Relaxed structures from a DFT study of interstitial Si at the C core of the basal 90° Shockley partial in SiC (P63mc)

They can include metastable forms and reference structures, such as a clean host or a free molecule. Learned potentials proposed many of the starting structures, and made any amorphous part.

The defect in the dipole's cell (C448Si449, charge +2), relaxed in r2SCAN:
897
Lattice="19.5527 -20.1928 -1.5565 17.7566 20.1928 1.5522 0 0 12.3107" pbc="T T T"
Si 9.003 -2.388 -0.166
C 17.57 -17.968 -0.022
Si 19.355 -17.342 -0.02
C 19.449 -15.451 -0.018
Si 15.934 -14.796 -0.016
Si 21.231 -14.822 -0.02
C 15.97 -12.906 -0.014
C 21.282 -12.923 -0.017
Si 14.205 -12.276 -0.013
Si 19.508 -12.288 -0.016
Si 24.845 -12.306 -0.02
C 14.208 -10.403 -0.011
C 19.524 -10.398 -0.013
C 24.866 -10.402 -0.014
Si 12.434 -9.793 -0.012
Si 17.746 -9.768 -0.011
Si 23.083 -9.755 -0.013
Si 28.434 -9.764 -0.015
C 12.422 -7.918 -0.015
C 17.729 -7.877 -0.008
C 23.08 -7.848 -0.009
C 28.443 -7.838 -0.008
Si 8.886 -7.335 -0.025
Si 14.185 -7.294 -0.009
Si 19.498 -7.244 -0.008
Si 24.861 -7.199 -0.008
Si 30.235 -7.21 -0.017
C 8.893 -5.47 -0.044
C 14.153 -5.418 -0.006
C 19.449 -5.354 -0.004
C 24.835 -5.289 -0.002
C 30.26 -5.294 -0.022
Si 10.663 -4.896 -0.01
Si 5.401 -4.8 -0.028
Si 15.9 -4.76 -0.003
Si 21.214 -4.708 -0.006
Si 32.078 -4.693 -0.015
Si 26.622 -4.62 0.031
C 10.679 -3.061 0.007
C 5.469 -2.907 -0.033
C 15.812 -2.868 0.004
C 21.102 -2.812 -0.008
C 32.158 -2.788 -0.022
Si 14.041 -2.277 0.005
Si 3.744 -2.241 -0.024
Si 19.288 -2.201 -0.001
Si 24.65 -2.116 0.014
Si 30.371 -2.11 -0.032
C 13.878 -0.384 0.017
C 19.077 -0.314 0.003
C 35.986 -0.307 -0.018
Si 12.123 0.196 0.031
C 26.568 -2.686 0.091
Si 27.17 0.54 0.37
Si 9.759 0.072 1.194
C 8.085 -2.914 1.407
Si 25.083 0.538 1.405
C 8.786 2.006 1.427
C 20.221 -17.982 1.523
Si 22.019 -17.359 1.524
C 22.112 -15.469 1.521
C 16.801 -15.434 1.521
Si 18.576 -14.808 1.519
Si 23.904 -14.848 1.517
C 13.325 -12.881 1.527
C 18.622 -12.914 1.522
C 23.951 -12.943 1.521
Si 16.854 -12.283 1.524
Si 22.173 -12.294 1.522
C 11.551 -10.406 1.528
C 16.864 -10.401 1.527
C 22.193 -10.397 1.525
C 27.541 -10.415 1.524
Si 9.776 -9.8 1.526
Si 15.089 -9.781 1.528
Si 20.41 -9.763 1.527
Si 25.76 -9.754 1.525
C 9.771 -7.93 1.515
C 15.073 -7.898 1.53
C 20.398 -7.865 1.531
C 25.765 -7.836 1.53
Si 11.543 -7.332 1.53
Si 16.835 -7.263 1.532
Si 22.173 -7.226 1.53
Si 27.551 -7.19 1.535
C 11.532 -5.469 1.535
C 6.267 -5.418 1.512
C 16.789 -5.377 1.538
C 22.128 -5.333 1.533
C 27.559 -5.272 1.546
Si 8.037 -4.824 1.475
Si 13.278 -4.814 1.536
Si 18.544 -4.731 1.536
Si 23.9 -4.676 1.535
Si 29.385 -4.659 1.531
C 2.873 -2.865 1.526
C 13.233 -2.928 1.548
C 18.435 -2.837 1.54
C 23.785 -2.783 1.537
C 29.453 -2.762 1.53
Si 11.482 -2.38 1.536
Si 6.348 -2.306 1.487
Si 16.641 -2.225 1.55
Si 21.953 -2.175 1.536
Si 33.108 -2.177 1.522
C 6.291 -0.418 1.509
C 1.297 -0.319 1.537
C 21.705 -0.293 1.534
C 33.348 -0.283 1.494
Si 3.075 0.3 1.53
Si 19.911 0.328 1.546
Si 35.142 0.334 1.515
Si 29.92 0.394 1.521
C 3.335 2.188 1.537
C 19.732 2.221 1.547
Si 10.805 2.713 1.549
Si 5.14 2.809 1.5
Si 21.477 2.868 1.543
Si 31.851 2.894 1.539
C 10.653 4.602 1.541
C 5.237 4.694 1.532
C 16.071 4.706 1.548
C 21.4 4.754 1.547
C 31.918 4.78 1.539
Si 7.035 5.321 1.506
Si 12.471 5.292 1.546
Si 17.845 5.355 1.546
Si 28.425 5.461 1.547
C 7.072 7.226 1.53
C 12.434 7.202 1.545
C 17.799 7.25 1.545
C 23.121 7.291 1.548
C 28.426 7.327 1.543
Si 10.653 7.849 1.54
Si 16.015 7.867 1.545
Si 21.345 7.893 1.546
Si 26.652 7.922 1.549
C 10.657 9.762 1.543
C 16.007 9.76 1.544
C 21.332 9.774 1.543
C 26.646 9.787 1.541
Si 14.23 10.397 1.544
Si 19.56 10.399 1.543
Si 24.871 10.394 1.542
C 14.251 12.302 1.545
C 19.574 12.291 1.541
C 24.871 12.269 1.536
Si 16.039 12.926 1.544
Si 21.348 12.904 1.538
C 16.091 14.82 1.544
C 21.387 14.79 1.535
Si 17.884 15.446 1.541
C 17.992 17.345 1.542
Si 16.24 17.99 1.542
Si 27.662 -2.094 1.606
C 11.406 -0.487 1.575
C 16.424 -0.338 1.568
Si 14.617 0.271 1.597
C 14.392 2.164 1.562
C 30.079 2.288 1.556
C 24.911 2.39 1.553
Si 16.171 2.817 1.554
Si 26.662 2.995 1.601
C 26.664 4.852 1.573
Si 23.151 5.41 1.553
C 28.153 -0.24 1.737
Si 7.645 0.596 1.967
C 8.865 -0.449 2.763
Si 8.889 -7.326 3.047
C 8.892 -5.451 3.024
Si 8.9 -2.337 2.967
Si 24.691 -2.119 3.046
C 30.813 -0.251 3.011
C 24.418 -0.236 3.002
Si 32.552 0.359 3.047
C 6.103 2.092 3.019
C 7.945 4.68 3.045
C 17.565 -17.966 3.057
Si 19.351 -17.339 3.058
C 19.445 -15.448 3.058
Si 15.943 -14.782 3.061
Si 21.228 -14.819 3.057
C 15.976 -12.898 3.064
C 21.279 -12.922 3.059
Si 14.207 -12.278 3.067
Si 19.506 -12.287 3.062
Si 24.848 -12.305 3.057
C 14.21 -10.405 3.068
C 19.523 -10.398 3.066
C 24.867 -10.401 3.063
Si 12.436 -9.797 3.067
Si 17.744 -9.77 3.067
Si 23.084 -9.755 3.065
Si 28.434 -9.761 3.066
C 12.427 -7.928 3.065
C 17.728 -7.878 3.071
C 23.081 -7.847 3.068
C 28.443 -7.836 3.074
Si 14.187 -7.294 3.07
Si 19.497 -7.244 3.071
Si 24.862 -7.2 3.069
Si 30.235 -7.209 3.075
C 14.154 -5.417 3.076
C 19.447 -5.355 3.075
C 24.837 -5.292 3.07
C 30.262 -5.294 3.082
Si 5.415 -4.792 3.058
Si 10.649 -4.847 3.061
Si 15.896 -4.756 3.079
Si 21.211 -4.71 3.073
Si 32.085 -4.701 3.071
Si 26.626 -4.622 3.076
C 10.636 -2.959 3.071
C 5.502 -2.891 3.056
C 15.802 -2.861 3.089
C 21.095 -2.817 3.074
C 32.178 -2.806 3.073
C 26.576 -2.69 3.078
Si 3.756 -2.263 3.071
Si 14.022 -2.265 3.103
Si 19.284 -2.202 3.08
Si 30.408 -2.114 3.067
C 3.869 -0.358 3.106
C 19.065 -0.317 3.079
C 35.979 -0.304 3.068
Si 0.469 0.32 3.084
Si 17.274 0.307 3.097
Si 22.565 0.362 3.052
C 11.659 2.083 3.113
C 17.08 2.201 3.09
C 22.359 2.249 3.084
C 32.704 2.254 3.071
C 27.524 2.38 3.147
Si 7.927 2.833 3.106
Si 13.476 2.77 3.103
Si 18.837 2.844 3.084
Si 24.074 2.934 3.103
Si 34.475 2.87 3.069
Si 29.273 3 3.09
C 13.375 4.665 3.089
C 18.745 4.731 3.084
C 24.032 4.807 3.102
C 29.298 4.853 3.081
Si 9.769 5.285 3.084
Si 15.164 5.33 3.087
Si 20.506 5.378 3.085
Si 31.067 5.437 3.078
Si 25.784 5.451 3.107
C 9.759 7.199 3.079
C 15.121 7.231 3.084
C 20.466 7.267 3.084
C 25.771 7.319 3.092
Si 7.976 7.864 3.073
Si 13.334 7.852 3.085
Si 18.687 7.88 3.083
Si 23.997 7.912 3.087
Si 29.31 7.921 3.082
C 13.331 9.757 3.082
C 18.674 9.768 3.082
C 23.987 9.783 3.081
Si 11.554 10.414 3.082
Si 16.9 10.398 3.082
Si 22.216 10.401 3.08
C 11.568 12.336 3.084
C 16.919 12.296 3.082
C 22.225 12.288 3.077
Si 13.366 12.946 3.082
Si 18.699 12.918 3.08
Si 23.998 12.89 3.073
C 13.409 14.846 3.082
C 18.75 14.81 3.08
Si 20.531 15.428 3.076
Si 15.216 15.463 3.082
C 15.32 17.362 3.081
Si 18.886 17.975 3.083
C 13.751 -0.379 3.165
Si 5.603 0.198 3.178
Si 11.886 0.183 3.235
Si 27.872 0.566 3.44
Si 8.468 0.245 4.446
C 8.091 -2.976 4.519
Si 29.963 0.541 4.468
C 20.22 -17.978 4.592
Si 22.02 -17.353 4.599
C 22.111 -15.463 4.592
C 16.798 -15.435 4.599
Si 18.573 -14.807 4.598
Si 23.905 -14.848 4.593
C 13.322 -12.888 4.605
C 18.621 -12.913 4.601
C 23.951 -12.942 4.592
Si 16.854 -12.282 4.604
Si 22.173 -12.293 4.597
C 11.552 -10.406 4.605
C 16.863 -10.4 4.607
C 22.193 -10.396 4.602
C 27.54 -10.412 4.602
Si 9.776 -9.802 4.6
Si 15.088 -9.779 4.607
Si 20.41 -9.761 4.605
Si 25.761 -9.752 4.603
C 9.771 -7.934 4.586
C 15.072 -7.896 4.611
C 20.399 -7.863 4.608
C 25.763 -7.833 4.608
Si 11.54 -7.329 4.597
Si 16.834 -7.261 4.611
Si 22.175 -7.223 4.608
Si 27.546 -7.18 4.613
C 11.525 -5.464 4.596
C 6.268 -5.435 4.591
C 16.787 -5.376 4.617
C 22.134 -5.327 4.611
C 27.537 -5.248 4.625
Si 8.038 -4.853 4.566
Si 13.27 -4.81 4.615
Si 18.542 -4.73 4.615
Si 23.911 -4.669 4.608
Si 29.339 -4.608 4.607
C 2.882 -2.865 4.615
C 13.213 -2.926 4.63
C 18.432 -2.837 4.62
C 23.819 -2.767 4.6
C 29.336 -2.635 4.602
Si 6.398 -2.292 4.601
Si 16.64 -2.223 4.628
Si 21.964 -2.173 4.606
Si 33.118 -2.177 4.603
C 6.631 -0.382 4.637
C 1.324 -0.319 4.636
C 16.435 -0.335 4.637
C 21.706 -0.292 4.583
C 33.348 -0.285 4.601
Si 19.91 0.328 4.607
Si 35.139 0.336 4.609
Si 25.124 0.389 4.601
C 8.812 2.117 4.563
C 3.364 2.184 4.617
C 14.407 2.171 4.638
C 19.727 2.221 4.622
C 24.959 2.288 4.634
C 30.136 2.391 4.618
Si 10.712 2.696 4.638
Si 5.19 2.775 4.648
Si 16.176 2.823 4.629
Si 21.47 2.868 4.62
Si 31.884 2.937 4.612
C 10.661 4.618 4.624
C 5.255 4.673 4.604
C 16.076 4.711 4.625
C 21.397 4.755 4.623
C 26.662 4.838 4.649
C 31.937 4.809 4.615
Si 7.049 5.319 4.618
Si 12.464 5.296 4.628
Si 17.848 5.358 4.623
Si 23.144 5.423 4.628
Si 28.425 5.451 4.63
C 7.076 7.226 4.612
C 12.438 7.209 4.623
C 17.801 7.252 4.622
C 23.117 7.299 4.625
C 28.426 7.321 4.623
Si 10.657 7.854 4.621
Si 16.017 7.869 4.622
Si 21.343 7.897 4.622
Si 26.653 7.921 4.627
C 10.658 9.766 4.62
C 16.008 9.762 4.621
C 21.331 9.777 4.619
C 26.646 9.785 4.617
Si 14.231 10.4 4.621
Si 19.561 10.401 4.62
Si 24.872 10.397 4.617
C 14.25 12.306 4.621
C 19.576 12.294 4.619
C 24.873 12.274 4.61
Si 16.039 12.927 4.621
Si 21.351 12.908 4.617
C 16.092 14.822 4.621
C 21.395 14.797 4.615
Si 17.885 15.448 4.62
C 17.993 17.348 4.624
Si 16.238 17.991 4.623
Si 11.451 -2.386 4.656
Si 27.382 -2.065 4.673
Si 3.12 0.296 4.673
Si 14.635 0.278 4.664
Si 26.668 2.977 4.675
C 26.897 -0.233 4.799
C 11.065 -0.554 4.888
C 9.531 -0.555 5.651
Si 8.998 -2.389 6.019
C 17.566 -17.965 6.129
Si 19.35 -17.337 6.13
C 19.446 -15.447 6.134
Si 15.933 -14.795 6.139
Si 21.228 -14.816 6.132
C 15.969 -12.906 6.141
C 21.28 -12.919 6.135
Si 14.205 -12.276 6.143
Si 19.507 -12.286 6.139
Si 24.848 -12.304 6.133
C 14.208 -10.403 6.145
C 19.523 -10.397 6.143
C 24.866 -10.399 6.139
Si 12.433 -9.793 6.145
Si 17.745 -9.767 6.145
Si 23.084 -9.754 6.142
Si 28.434 -9.761 6.142
C 12.42 -7.918 6.143
C 17.729 -7.876 6.148
C 23.08 -7.847 6.146
C 28.443 -7.836 6.147
Si 8.889 -7.349 6.124
Si 14.182 -7.29 6.15
Si 19.498 -7.243 6.148
Si 24.861 -7.198 6.147
Si 30.235 -7.209 6.139
C 8.899 -5.495 6.101
C 30.26 -5.294 6.133
Si 5.413 -4.805 6.131
Si 21.213 -4.707 6.149
Si 32.078 -4.694 6.14
C 5.501 -2.91 6.126
C 21.101 -2.812 6.148
C 32.157 -2.788 6.133
Si 30.369 -2.11 6.123
C 24.241 -0.261 6.105
C 35.991 -0.306 6.141
C 30.632 -0.218 6.075
Si 22.501 0.352 6.132
Si 32.481 0.37 6.117
C 32.69 2.256 6.149
Si 7.954 2.745 6.145
Si 34.468 2.869 6.148
C 7.956 4.654 6.143
C 14.146 -5.411 6.157
C 19.449 -5.354 6.152
C 24.835 -5.288 6.153
Si 10.66 -4.896 6.15
Si 15.893 -4.755 6.157
Si 26.623 -4.62 6.186
C 10.673 -3.064 6.171
C 15.797 -2.862 6.167
C 26.568 -2.686 6.246
Si 14.018 -2.263 6.176
Si 3.788 -2.241 6.153
Si 19.287 -2.2 6.156
Si 24.651 -2.115 6.169
C 13.814 -0.372 6.202
C 4.053 -0.344 6.2
C 19.076 -0.313 6.159
Si 0.468 0.322 6.158
Si 17.269 0.309 6.176
C 6.103 2.138 6.179
C 11.701 2.115 6.168
C 17.077 2.202 6.171
C 22.35 2.249 6.154
C 27.513 2.357 6.226
Si 13.484 2.792 6.17
Si 18.837 2.843 6.164
Si 24.069 2.939 6.156
Si 29.265 2.949 6.173
C 13.388 4.683 6.165
C 18.745 4.731 6.163
C 24.03 4.809 6.16
C 29.291 4.823 6.167
Si 9.764 5.29 6.161
Si 15.17 5.338 6.163
Si 20.507 5.377 6.163
Si 25.784 5.448 6.181
Si 31.06 5.426 6.157
C 9.759 7.208 6.158
C 15.126 7.237 6.161
C 20.466 7.267 6.161
C 25.771 7.318 6.168
Si 7.979 7.87 6.155
Si 13.339 7.858 6.161
Si 18.687 7.881 6.161
Si 23.997 7.911 6.163
Si 29.31 7.922 6.16
C 13.334 9.76 6.159
C 18.674 9.768 6.159
C 23.987 9.781 6.156
Si 11.557 10.412 6.161
Si 16.9 10.398 6.16
Si 22.215 10.399 6.157
C 11.574 12.326 6.163
C 16.919 12.296 6.159
C 22.223 12.283 6.154
Si 13.368 12.944 6.163
Si 18.7 12.918 6.158
Si 23.997 12.881 6.15
C 13.415 14.843 6.164
C 18.752 14.809 6.158
Si 20.534 15.428 6.159
Si 15.219 15.462 6.161
C 15.326 17.36 6.162
Si 18.895 17.975 6.167
Si 5.936 0.24 6.257
Si 12.027 0.22 6.265
Si 27.17 0.54 6.525
Si 9.449 0.206 7.439
C 8.08 -3.026 7.542
Si 8.036 -4.878 7.623
C 33.342 -0.283 7.647
Si 25.083 0.539 7.56
C 8.976 2.096 7.605
C 20.209 -17.979 7.667
Si 22.006 -17.351 7.663
C 22.106 -15.46 7.668
C 16.801 -15.433 7.676
Si 18.575 -14.807 7.674
Si 23.9 -14.836 7.662
C 13.325 -12.882 7.682
C 18.622 -12.913 7.677
C 23.948 -12.934 7.671
Si 16.854 -12.282 7.679
Si 22.171 -12.29 7.675
C 11.551 -10.408 7.684
C 16.863 -10.4 7.682
C 22.191 -10.394 7.68
C 27.54 -10.412 7.68
Si 9.776 -9.803 7.682
Si 15.088 -9.78 7.684
Si 20.409 -9.762 7.682
Si 25.76 -9.754 7.68
C 9.77 -7.935 7.672
C 15.072 -7.897 7.686
C 20.398 -7.864 7.686
C 25.764 -7.835 7.685
Si 11.539 -7.33 7.688
Si 16.834 -7.261 7.688
Si 22.173 -7.226 7.686
Si 27.55 -7.189 7.69
C 11.522 -5.467 7.697
C 6.261 -5.446 7.669
C 16.787 -5.376 7.693
C 22.128 -5.333 7.688
C 27.559 -5.272 7.702
Si 13.26 -4.796 7.695
Si 18.543 -4.729 7.691
Si 23.9 -4.676 7.69
Si 29.384 -4.659 7.686
C 2.884 -2.869 7.68
C 13.19 -2.902 7.712
C 18.433 -2.836 7.695
C 23.786 -2.783 7.692
C 29.453 -2.762 7.686
Si 6.379 -2.357 7.68
Si 11.424 -2.32 7.706
Si 16.637 -2.221 7.705
Si 21.954 -2.175 7.691
Si 33.105 -2.177 7.675
C 1.329 -0.317 7.686
C 16.419 -0.334 7.722
C 21.707 -0.292 7.689
Si 3.133 0.303 7.697
Si 19.914 0.329 7.7
Si 35.133 0.336 7.665
Si 29.919 0.394 7.677
C 3.34 2.196 7.687
C 14.394 2.174 7.72
C 19.733 2.222 7.702
C 30.078 2.288 7.711
C 24.911 2.39 7.708
Si 5.162 2.803 7.689
Si 10.766 2.761 7.695
Si 16.169 2.822 7.71
Si 21.477 2.869 7.698
Si 31.851 2.894 7.694
C 5.241 4.699 7.683
C 10.692 4.658 7.699
C 16.073 4.711 7.704
C 21.4 4.754 7.702
C 31.917 4.78 7.695
C 26.665 4.852 7.729
Si 7.047 5.319 7.675
Si 12.477 5.317 7.704
Si 17.846 5.357 7.702
Si 23.151 5.41 7.707
Si 28.425 5.461 7.702
C 7.074 7.231 7.687
C 12.445 7.222 7.701
C 17.801 7.252 7.7
C 23.121 7.291 7.703
C 28.426 7.327 7.698
Si 10.658 7.854 7.699
Si 16.018 7.869 7.701
Si 21.345 7.893 7.7
Si 26.652 7.922 7.704
C 10.658 9.767 7.7
C 16.008 9.762 7.7
C 21.332 9.773 7.696
C 26.646 9.786 7.695
Si 14.231 10.399 7.7
Si 19.561 10.398 7.698
Si 24.87 10.391 7.695
C 14.251 12.304 7.701
C 19.575 12.291 7.696
C 24.87 12.264 7.688
Si 16.039 12.926 7.699
Si 21.35 12.902 7.695
C 16.093 14.82 7.699
C 21.394 14.788 7.692
Si 17.885 15.446 7.698
C 17.994 17.343 7.701
Si 16.242 17.991 7.699
Si 27.662 -2.094 7.762
C 11.198 -0.425 7.793
Si 14.606 0.281 7.751
Si 26.662 2.995 7.757
C 6.76 -0.519 7.9
C 28.152 -0.24 7.892
C 8.29 -0.528 8.671
Si 8.821 -2.362 9.083
Si 7.929 2.723 9.138
C 17.564 -17.967 9.211
Si 19.349 -17.34 9.209
C 19.445 -15.449 9.213
Si 15.944 -14.782 9.217
Si 21.228 -14.818 9.21
C 15.977 -12.899 9.219
C 21.28 -12.92 9.215
Si 14.208 -12.279 9.222
Si 19.507 -12.287 9.217
Si 24.848 -12.307 9.21
C 14.21 -10.406 9.223
C 19.523 -10.398 9.221
C 24.867 -10.401 9.218
Si 12.436 -9.797 9.222
Si 17.744 -9.77 9.222
Si 23.084 -9.755 9.22
Si 28.434 -9.762 9.221
C 12.426 -7.928 9.221
C 17.729 -7.878 9.225
C 23.081 -7.848 9.224
C 28.443 -7.837 9.23
Si 8.887 -7.336 9.207
Si 14.185 -7.291 9.223
Si 19.497 -7.244 9.225
Si 24.862 -7.2 9.224
Si 30.235 -7.21 9.231
C 8.884 -5.471 9.188
C 14.149 -5.413 9.227
C 19.448 -5.355 9.229
C 24.838 -5.292 9.226
C 30.262 -5.294 9.238
Si 5.407 -4.815 9.216
Si 10.63 -4.84 9.215
Si 15.893 -4.754 9.232
Si 21.212 -4.71 9.227
Si 32.084 -4.701 9.226
Si 26.626 -4.622 9.231
C 5.492 -2.933 9.22
C 10.587 -2.942 9.23
C 15.795 -2.858 9.241
C 21.097 -2.817 9.228
C 32.177 -2.807 9.228
C 26.576 -2.69 9.234
Si 3.772 -2.249 9.218
Si 19.286 -2.201 9.233
Si 24.691 -2.119 9.201
Si 30.407 -2.114 9.222
C 3.952 -0.347 9.235
C 19.07 -0.316 9.231
C 30.811 -0.251 9.167
C 35.969 -0.304 9.209
C 24.418 -0.236 9.158
Si 0.456 0.322 9.215
Si 17.281 0.31 9.244
Si 22.566 0.362 9.207
Si 32.55 0.359 9.201
C 6.052 2.136 9.205
C 17.081 2.203 9.245
C 22.359 2.249 9.239
C 32.703 2.254 9.226
Si 18.837 2.846 9.24
Si 34.474 2.871 9.222
Si 29.273 3 9.246
C 7.948 4.64 9.19
C 13.381 4.676 9.245
C 18.746 4.732 9.24
C 29.298 4.853 9.236
Si 9.757 5.28 9.227
Si 15.166 5.335 9.243
Si 20.507 5.378 9.24
Si 31.067 5.436 9.234
C 9.756 7.202 9.236
C 15.124 7.235 9.24
C 20.466 7.267 9.239
C 25.772 7.319 9.247
Si 7.977 7.867 9.228
Si 13.337 7.858 9.241
Si 18.687 7.88 9.239
Si 23.997 7.91 9.242
Si 29.31 7.92 9.238
C 13.332 9.761 9.241
C 18.674 9.767 9.237
C 23.987 9.779 9.235
Si 11.554 10.415 9.239
Si 16.9 10.397 9.238
Si 22.214 10.395 9.236
C 11.568 12.336 9.241
C 16.919 12.295 9.238
C 22.22 12.277 9.233
Si 13.365 12.946 9.238
Si 18.7 12.916 9.236
Si 23.993 12.873 9.228
C 13.408 14.846 9.237
C 18.752 14.807 9.235
Si 20.535 15.426 9.232
Si 15.215 15.462 9.236
C 15.317 17.361 9.234
Si 18.899 17.976 9.236
Si 14.012 -2.257 9.251
C 13.741 -0.371 9.31
Si 5.748 0.244 9.266
C 11.672 2.114 9.265
C 27.524 2.379 9.303
Si 13.47 2.782 9.258
Si 24.074 2.934 9.258
C 24.032 4.807 9.257
Si 25.784 5.45 9.263
Si 11.875 0.216 9.364
Si 27.872 0.566 9.597
Si 8.322 0.214 10.491
Si 29.964 0.541 10.625
C 20.215 -17.982 10.748
Si 22.01 -17.355 10.742
C 22.109 -15.465 10.749
Si 23.9 -14.841 10.74
C 9.769 -7.931 10.749
C 11.522 -5.46 10.747
Si 8.025 -4.857 10.722
C 8.06 -2.982 10.677
C 21.707 -0.293 10.738
Si 3.07 0.305 10.746
C 8.776 2.078 10.682
Si 5.144 2.812 10.73
Si 7.044 5.305 10.736
C 16.8 -15.436 10.755
Si 18.576 -14.81 10.755
C 13.322 -12.888 10.761
C 18.622 -12.915 10.757
C 23.95 -12.939 10.751
Si 16.855 -12.283 10.759
Si 22.172 -12.292 10.754
C 11.551 -10.406 10.761
C 16.864 -10.401 10.762
C 22.192 -10.396 10.758
C 27.539 -10.417 10.757
Si 9.775 -9.801 10.759
Si 15.089 -9.78 10.761
Si 20.41 -9.761 10.76
Si 25.76 -9.754 10.758
C 15.073 -7.897 10.762
C 20.399 -7.863 10.764
C 25.763 -7.835 10.763
Si 11.539 -7.327 10.751
Si 16.835 -7.263 10.764
Si 22.175 -7.224 10.763
Si 27.546 -7.181 10.769
C 6.26 -5.446 10.752
C 16.789 -5.377 10.767
C 22.135 -5.327 10.766
C 27.537 -5.249 10.781
Si 13.27 -4.812 10.766
Si 18.544 -4.731 10.768
Si 23.911 -4.669 10.763
Si 29.339 -4.608 10.763
C 2.868 -2.87 10.751
C 13.211 -2.929 10.778
C 18.436 -2.838 10.771
C 23.82 -2.767 10.756
C 29.336 -2.635 10.758
Si 11.449 -2.387 10.789
Si 6.362 -2.293 10.755
Si 16.646 -2.224 10.775
Si 21.965 -2.173 10.761
Si 33.118 -2.178 10.758
Si 27.382 -2.065 10.829
C 6.55 -0.392 10.827
C 1.289 -0.318 10.752
C 16.451 -0.336 10.78
C 33.347 -0.285 10.755
Si 14.661 0.28 10.791
Si 19.911 0.328 10.761
Si 35.138 0.335 10.759
Si 25.123 0.389 10.757
C 3.325 2.196 10.754
C 14.409 2.172 10.791
C 19.728 2.221 10.777
C 24.959 2.288 10.789
C 30.137 2.391 10.774
Si 10.684 2.68 10.765
Si 16.179 2.825 10.785
Si 21.47 2.868 10.776
Si 31.886 2.937 10.768
Si 26.668 2.977 10.831
C 10.65 4.606 10.776
C 5.235 4.701 10.753
C 16.076 4.711 10.781
C 21.397 4.755 10.779
C 26.662 4.838 10.804
C 31.938 4.809 10.771
Si 12.456 5.29 10.777
Si 17.848 5.358 10.779
Si 23.144 5.422 10.784
Si 28.425 5.45 10.786
C 7.075 7.221 10.762
C 12.434 7.205 10.777
C 17.802 7.252 10.778
C 23.118 7.298 10.781
C 28.426 7.32 10.779
Si 10.653 7.849 10.774
Si 16.017 7.868 10.778
Si 21.343 7.895 10.778
Si 26.653 7.92 10.783
C 10.657 9.763 10.777
C 16.008 9.762 10.777
C 21.33 9.773 10.776
C 26.646 9.784 10.775
Si 14.231 10.399 10.778
Si 19.559 10.398 10.776
Si 24.871 10.392 10.774
C 14.25 12.305 10.778
C 19.572 12.289 10.775
C 24.87 12.266 10.768
Si 16.038 12.926 10.776
Si 21.347 12.899 10.772
C 16.09 14.82 10.775
C 21.388 14.783 10.769
Si 17.883 15.446 10.772
C 17.988 17.345 10.769
Si 16.235 17.991 10.771
C 11.082 -0.551 10.995
C 26.896 -0.233 10.955
C 9.553 -0.546 11.682
C 30.634 -0.218 12.231
Si 7.861 2.741 12.195
C 3.873 -0.339 12.282
C 24.24 -0.261 12.261
Si 0.46 0.32 12.299
Si 5.634 0.28 12.263
Si 17.272 0.307 12.328
Si 22.5 0.352 12.288
Si 32.484 0.369 12.274
C 11.684 2.083 12.315
C 6.012 2.155 12.281
C 17.078 2.2 12.326
C 22.35 2.248 12.31
C 32.692 2.255 12.305
Si 13.488 2.786 12.322
Si 18.838 2.841 12.32
Si 24.069 2.938 12.311
Si 29.265 2.949 12.329
Si 34.471 2.866 12.305
C 7.934 4.637 12.285
C 13.379 4.672 12.318
C 18.745 4.729 12.319
C 24.029 4.809 12.316
C 29.292 4.822 12.322
Si 9.746 5.268 12.299
Si 15.167 5.334 12.318
Si 20.507 5.376 12.319
Si 25.784 5.448 12.337
Si 31.06 5.426 12.312
C 9.754 7.191 12.314
C 15.122 7.233 12.317
C 20.466 7.266 12.318
C 25.771 7.317 12.324
Si 13.334 7.85 12.315
Si 7.975 7.863 12.304
Si 18.687 7.88 12.317
Si 23.997 7.91 12.32
Si 29.31 7.922 12.315
C 13.332 9.754 12.317
C 18.674 9.767 12.316
C 23.987 9.781 12.314
Si 11.556 10.409 12.315
Si 16.9 10.397 12.316
Si 22.214 10.396 12.314
C 11.574 12.324 12.318
C 16.918 12.295 12.315
C 22.221 12.279 12.311
Si 13.368 12.944 12.318
Si 18.698 12.916 12.313
Si 23.994 12.875 12.308
C 13.415 14.842 12.319
C 18.747 14.807 12.311
Si 20.528 15.426 12.306
Si 15.219 15.462 12.315
C 15.326 17.36 12.315
Si 18.884 17.975 12.307
C 27.513 2.357 12.382
